Relaxed structures from a DFT study of OH adsorbed on Si-terminated IrSi(011) (axes b < a < c)

They can include metastable forms and reference structures, such as a clean host or a free molecule. Learned potentials proposed many of the starting structures, and made any amorphous part.

A slab (HIr48OSi48), relaxed in rev-vdW-DF2 with the first 48 atoms held:
98
Lattice="13.176 0 0 -5.5698 11.9409 0 0 0 22.5" pbc="T T F"
Si 6.923 2.416 6
Si -0.296 2.818 6
Si 2.237 5.401 6
Si 8.194 5.803 6
Si -2.449 8.386 6
Si 3.507 8.788 6
Si 6.04 11.371 6
Si -1.179 11.774 6
Ir 0.398 0.6 6.788
Ir 4.62 2.107 6.788
Ir 8.888 3.585 6.788
Ir -0.066 5.092 6.788
Ir 4.201 6.571 6.788
Ir 8.423 8.078 6.788
Ir -0.485 9.556 6.788
Ir 3.737 11.063 6.788
Ir 6.696 0.194 7.05
Ir 10.963 1.672 7.05
Ir 2.009 3.179 7.05
Ir 6.277 4.657 7.05
Ir -2.677 6.164 7.05
Ir 1.59 7.643 7.05
Ir 5.812 9.15 7.05
Ir -3.096 10.628 7.05
Si 2.703 0.961 7.837
Si 8.66 1.364 7.837
Si 11.193 3.947 7.837
Si 3.973 4.349 7.837
Si 6.506 6.932 7.837
Si -0.713 7.334 7.837
Si 1.82 9.917 7.837
Si 7.777 10.319 7.837
Si 12.434 0.724 8.916
Si 5.215 1.126 8.916
Si 7.747 3.709 8.916
Si 0.528 4.111 8.916
Si 3.061 6.694 8.916
Si 9.018 7.096 8.916
Si -1.625 9.68 8.916
Si 4.331 10.082 8.916
Ir 10.131 0.415 9.704
Ir 1.222 1.894 9.704
Ir 5.444 3.401 9.704
Ir 9.712 4.879 9.704
Ir 0.758 6.386 9.704
Ir 5.025 7.864 9.704
Ir -3.929 9.371 9.704
Ir 0.339 10.849 9.704
Ir 7.523 1.504 9.912
Ir -1.374 2.976 9.909
Ir 2.839 4.488 9.914
Ir 7.111 5.957 9.906
Ir -1.851 7.477 9.908
Ir 2.428 8.948 9.911
Ir 6.634 10.456 9.904
Ir -2.256 11.933 9.892
Si 9.505 2.652 10.743
Si -1.171 5.259 10.74
Si 7.32 8.245 10.737
Si 0.131 8.624 10.736
Si 2.626 11.23 10.745
Si -4.553 11.604 10.719
Si 3.511 2.269 10.75
Si 4.818 5.638 10.751
Si 0.12 2.147 11.888
Si 6.145 2.51 11.887
Si 8.599 5.135 11.882
Si 1.467 5.487 11.885
Si 3.922 8.126 11.887
Si -3.267 8.493 11.921
Si -0.763 11.115 11.876
Si 5.255 11.455 11.877
Ir -3.072 10.827 12.52
Ir 6.854 0.297 12.603
Ir 10.988 1.856 12.578
Ir 2.164 3.271 12.603
Ir 6.296 4.848 12.598
Ir -2.519 6.266 12.575
Ir 1.611 7.832 12.581
Ir 5.988 9.245 12.559
Ir 4.207 1.358 12.814
Ir 8.384 2.893 12.808
Ir -0.48 4.341 12.803
Ir 3.697 5.887 12.815
Ir 8.008 7.326 12.776
Ir -1.002 8.863 12.789
Ir 3.321 10.312 12.806
Ir 7.492 11.813 12.762
Si 9.11 0.655 13.413
Si 1.861 1.032 13.413
Si 4.416 3.641 13.412
Si 10.363 4.053 13.407
Si -0.27 6.628 13.401
Si 5.684 7.05 13.422
Si 0.978 10.019 13.412
Si 8.22 9.616 13.628
O 8.429 9.646 15.275
H 8.169 8.837 15.748

A slab (HIr48OSi48), relaxed in rev-vdW-DF2 with the first 48 atoms held:
98
Lattice="13.176 0 0 -5.5698 11.9409 0 0 0 22.5" pbc="T T F"
Si 6.923 2.416 6
Si -0.296 2.818 6
Si 2.237 5.401 6
Si 8.194 5.803 6
Si -2.449 8.386 6
Si 3.507 8.788 6
Si 6.04 11.371 6
Si -1.179 11.774 6
Ir 0.398 0.6 6.788
Ir 4.62 2.107 6.788
Ir 8.888 3.585 6.788
Ir -0.066 5.092 6.788
Ir 4.201 6.571 6.788
Ir 8.423 8.078 6.788
Ir -0.485 9.556 6.788
Ir 3.737 11.063 6.788
Ir 6.696 0.194 7.05
Ir 10.963 1.672 7.05
Ir 2.009 3.179 7.05
Ir 6.277 4.657 7.05
Ir -2.677 6.164 7.05
Ir 1.59 7.643 7.05
Ir 5.812 9.15 7.05
Ir -3.096 10.628 7.05
Si 2.703 0.961 7.837
Si 8.66 1.364 7.837
Si 11.193 3.947 7.837
Si 3.973 4.349 7.837
Si 6.506 6.932 7.837
Si -0.713 7.334 7.837
Si 1.82 9.917 7.837
Si 7.777 10.319 7.837
Si 12.434 0.724 8.916
Si 5.215 1.126 8.916
Si 7.747 3.709 8.916
Si 0.528 4.111 8.916
Si 3.061 6.694 8.916
Si 9.018 7.096 8.916
Si -1.625 9.68 8.916
Si 4.331 10.082 8.916
Ir 10.131 0.415 9.704
Ir 1.222 1.894 9.704
Ir 5.444 3.401 9.704
Ir 9.712 4.879 9.704
Ir 0.758 6.386 9.704
Ir 5.025 7.864 9.704
Ir -3.929 9.371 9.704
Ir 0.339 10.849 9.704
Ir 7.525 1.504 9.911
Ir -1.375 2.977 9.912
Ir 2.832 4.482 9.904
Ir 7.114 5.957 9.905
Ir -1.85 7.475 9.91
Ir 2.431 8.948 9.908
Ir 6.64 10.462 9.894
Ir -2.26 11.934 9.913
Si 9.51 2.65 10.746
Si -1.172 5.257 10.746
Si 4.817 5.642 10.735
Si 7.31 8.245 10.724
Si 0.133 8.626 10.739
Si 2.633 11.227 10.739
Si -4.555 11.606 10.749
Si 3.516 2.271 10.753
Si 0.122 2.155 11.887
Si 6.151 2.513 11.887
Si 8.606 5.13 11.877
Si 1.463 5.487 11.881
Si 3.956 8.096 11.922
Si -3.229 8.48 11.887
Si -0.771 11.116 11.885
Si 5.27 11.472 11.878
Ir 5.983 9.258 12.538
Ir 6.863 0.296 12.585
Ir 10.993 1.862 12.603
Ir 2.178 3.279 12.598
Ir 6.291 4.861 12.557
Ir -2.517 6.268 12.584
Ir 1.618 7.832 12.569
Ir -3.074 10.811 12.6
Ir 4.219 1.365 12.82
Ir 8.387 2.895 12.808
Ir -0.476 4.346 12.811
Ir 3.698 5.876 12.77
Ir 7.986 7.307 12.763
Ir -0.988 8.867 12.804
Ir 3.331 10.304 12.796
Ir 7.504 11.852 12.814
Si 9.111 0.648 13.414
Si 1.879 1.066 13.413
Si 4.433 3.659 13.426
Si 10.364 4.057 13.414
Si -0.261 6.631 13.407
Si 8.204 9.59 13.408
Si 0.997 10.022 13.402
Si 5.681 7.029 13.629
O 5.533 7.118 15.281
H 5.92 7.912 15.687

A slab (HIr48OSi48), relaxed in rev-vdW-DF2 with the first 48 atoms held:
98
Lattice="13.176 0 0 -5.5698 11.9409 0 0 0 22.5" pbc="T T F"
Si 6.923 2.416 6
Si -0.296 2.818 6
Si 2.237 5.401 6
Si 8.194 5.803 6
Si -2.449 8.386 6
Si 3.507 8.788 6
Si 6.04 11.371 6
Si -1.179 11.774 6
Ir 0.398 0.6 6.788
Ir 4.62 2.107 6.788
Ir 8.888 3.585 6.788
Ir -0.066 5.092 6.788
Ir 4.201 6.571 6.788
Ir 8.423 8.078 6.788
Ir -0.485 9.556 6.788
Ir 3.737 11.063 6.788
Ir 6.696 0.194 7.05
Ir 10.963 1.672 7.05
Ir 2.009 3.179 7.05
Ir 6.277 4.657 7.05
Ir -2.677 6.164 7.05
Ir 1.59 7.643 7.05
Ir 5.812 9.15 7.05
Ir -3.096 10.628 7.05
Si 2.703 0.961 7.837
Si 8.66 1.364 7.837
Si 11.193 3.947 7.837
Si 3.973 4.349 7.837
Si 6.506 6.932 7.837
Si -0.713 7.334 7.837
Si 1.82 9.917 7.837
Si 7.777 10.319 7.837
Si 12.434 0.724 8.916
Si 5.215 1.126 8.916
Si 7.747 3.709 8.916
Si 0.528 4.111 8.916
Si 3.061 6.694 8.916
Si 9.018 7.096 8.916
Si -1.625 9.68 8.916
Si 4.331 10.082 8.916
Ir 10.131 0.415 9.704
Ir 1.222 1.894 9.704
Ir 5.444 3.401 9.704
Ir 9.712 4.879 9.704
Ir 0.758 6.386 9.704
Ir 5.025 7.864 9.704
Ir -3.929 9.371 9.704
Ir 0.339 10.849 9.704
Ir 7.526 1.503 9.914
Ir -1.378 2.972 9.906
Ir 2.836 4.492 9.908
Ir 7.114 5.963 9.911
Ir -1.855 7.472 9.904
Ir 2.43 8.948 9.892
Ir 6.64 10.46 9.912
Ir -2.257 11.932 9.909
Si 3.515 2.274 10.741
Si -1.169 5.26 10.738
Si 4.818 5.639 10.737
Si 7.312 8.245 10.746
Si 0.134 8.619 10.72
Si -4.555 11.608 10.743
Si 9.505 2.653 10.752
Si 2.628 11.225 10.751
Si 0.111 2.151 11.882
Si 6.154 2.504 11.885
Si 8.609 5.142 11.887
Si 1.421 5.51 11.921
Si 3.925 8.131 11.877
Si -3.234 8.472 11.877
Si -0.762 11.104 11.888
Si 5.263 11.468 11.887
Ir 1.616 7.844 12.521
Ir 6.852 0.288 12.605
Ir 10.984 1.864 12.599
Ir 2.168 3.283 12.577
Ir 6.298 4.848 12.582
Ir -2.501 6.262 12.56
Ir 5.972 9.255 12.604
Ir -3.07 10.813 12.579
Ir 4.208 1.357 12.804
Ir 8.384 2.904 12.817
Ir -0.48 4.342 12.777
Ir 3.686 5.88 12.79
Ir 8.009 7.329 12.807
Ir -0.997 8.829 12.762
Ir 3.324 10.315 12.816
Ir 7.502 11.85 12.809
Si 9.104 0.657 13.413
Si 1.875 1.07 13.407
Si 4.417 3.645 13.401
Si 10.372 4.067 13.424
Si 5.665 7.036 13.412
Si 8.228 9.612 13.414
Si 0.978 9.99 13.414
Si -0.27 6.632 13.628
O -0.062 6.663 15.275
H -0.323 5.856 15.75
